Relaxed crystal structures

Ba2CdB6O12 (R-3), relaxed in r2SCAN+rVV10:
{"group": "R-3", "cell": {"a": 7.141, "c": 16.953}, "sites": [["Ba", "6c", 0, 0, 0.2113], ["Cd", "3a", 0, 0, 0], ["B", "18f", 0.0474, 0.2192, 0.5863], ["O", "18f", 0.0022, 0.2496, 0.9136], ["O", "18f", 0.0452, 0.2114, 0.4111]]}

Cs2ZrB6O12 (R-3), relaxed in r2SCAN+rVV10:
{"group": "R-3", "cell": {"a": 7.428, "c": 17.591}, "sites": [["Cs", "6c", 0, 0, 0.2208], ["Zr", "3a", 0, 0, 0], ["B", "18f", 0.0707, 0.2154, 0.5908], ["O", "18f", -0.0513, 0.1982, 0.9302], ["O", "18f", 0.0685, 0.2094, 0.4117]]}

Tl2ZrB6O12 (R-3), relaxed in r2SCAN+rVV10:
{"group": "R-3", "cell": {"a": 7.279, "c": 16.831}, "sites": [["Tl", "6c", 0, 0, 0.2165], ["Zr", "3a", 0, 0, 0], ["B", "18f", 0.0627, 0.2171, 0.5876], ["O", "18f", -0.0317, 0.2132, 0.9261], ["O", "18f", 0.0613, 0.212, 0.4148]]}

Ba2CaB6O12 (R-3), relaxed in r2SCAN+rVV10:
{"group": "R-3", "cell": {"a": 7.156, "c": 17.254}, "sites": [["Ba", "6c", 0, 0, 0.2108], ["Ca", "3a", 0, 0, 0], ["B", "18f", 0.0461, 0.2185, 0.5845], ["O", "18f", 0.0019, 0.2504, 0.9127], ["O", "18f", 0.0441, 0.2108, 0.413]]}

Cs2ThB6O12 (R-3), relaxed in r2SCAN+rVV10:
{"group": "R-3", "cell": {"a": 7.615, "c": 17.98}, "sites": [["Cs", "6c", 0, 0, 0.2242], ["Th", "3a", 0, 0, 0], ["B", "18f", 0.0598, 0.2081, 0.5848], ["O", "18f", -0.0451, 0.2182, 0.9236], ["O", "18f", 0.0582, 0.2028, 0.4167]]}

CsTaB6O12 (R-3), relaxed in r2SCAN+rVV10:
{"group": "R-3", "cell": {"a": 7.25, "c": 16.031}, "sites": [["Cs", "3b", 0, 0, 0.5], ["Ta", "3a", 0, 0, 0], ["B", "18f", -0.0711, -0.2169, 0.2572], ["O", "18f", 0.0455, -0.195, 0.9285], ["O", "18f", 0.0705, 0.215, 0.2558]]}

Cs2CeB6O12 (R-3), relaxed in r2SCAN+rVV10:
{"group": "R-3", "cell": {"a": 7.547, "c": 17.817}, "sites": [["Cs", "6c", 0, 0, 0.2225], ["Ce", "3a", 0, 0, 0], ["B", "18f", 0.0617, 0.2102, 0.5874], ["O", "18f", -0.0434, 0.2155, 0.9253], ["O", "18f", 0.06, 0.2048, 0.4141]]}

Cs2PbB6O12 (R-3), relaxed in r2SCAN+rVV10:
{"group": "R-3", "cell": {"a": 7.324, "c": 18.211}, "sites": [["Cs", "6c", 0, 0, 0.2132], ["Pb", "3a", 0, 0, 0], ["B", "18f", 0.0586, 0.215, 0.5966], ["O", "18f", -0.0226, 0.2272, 0.9308], ["O", "18f", 0.0564, 0.2094, 0.405]]}

Rb2ThB6O12 (R-3), relaxed in r2SCAN+rVV10:
{"group": "R-3", "cell": {"a": 7.4, "c": 17.825}, "sites": [["Rb", "6c", 0, 0, 0.2183], ["Th", "3a", 0, 0, 0], ["B", "18f", 0.0496, 0.2106, 0.5835], ["O", "18f", -0.0202, 0.2378, 0.9215], ["O", "18f", 0.0486, 0.2059, 0.4178]]}

Ba2PbB6O12 (R-3), relaxed in r2SCAN+rVV10:
{"group": "R-3", "cell": {"a": 7.217, "c": 18.2}, "sites": [["Ba", "6c", 0, 0, 0.206], ["Pb", "3a", 0, 0, 0], ["B", "18f", 0.039, 0.2135, 0.5813], ["O", "18f", 0.0066, 0.2639, 0.9072], ["O", "18f", 0.0373, 0.2072, 0.4153]]}

Cs2PbB6O12 (R-3c), relaxed in r2SCAN+rVV10:
{"group": "R-3c", "cell": {"a": 7.313, "c": 36.795}, "sites": [["Cs", "12c", 0, 0, 0.1059], ["Pb", "6b", 0, 0, 0], ["B", "36f", 0.2751, 0.4516, 0.9657], ["O", "36f", 0.0217, 0.7722, 0.9657], ["O", "36f", 0.6105, 0.1237, 0.035]]}

Cs2PbB6O12 (P-3), relaxed in r2SCAN+rVV10:
{"group": "P-3", "cell": {"a": 7.256, "c": 6.851}, "sites": [["Cs", "2d", "1/3", "2/3", 0.6669], ["Pb", "1a", 0, 0, 0], ["B", "6g", 0.7208, 0.5498, 0.8168], ["O", "6g", 0.9892, 0.2394, 0.8215], ["O", "6g", 0.385, 0.8765, 0.1916]]}
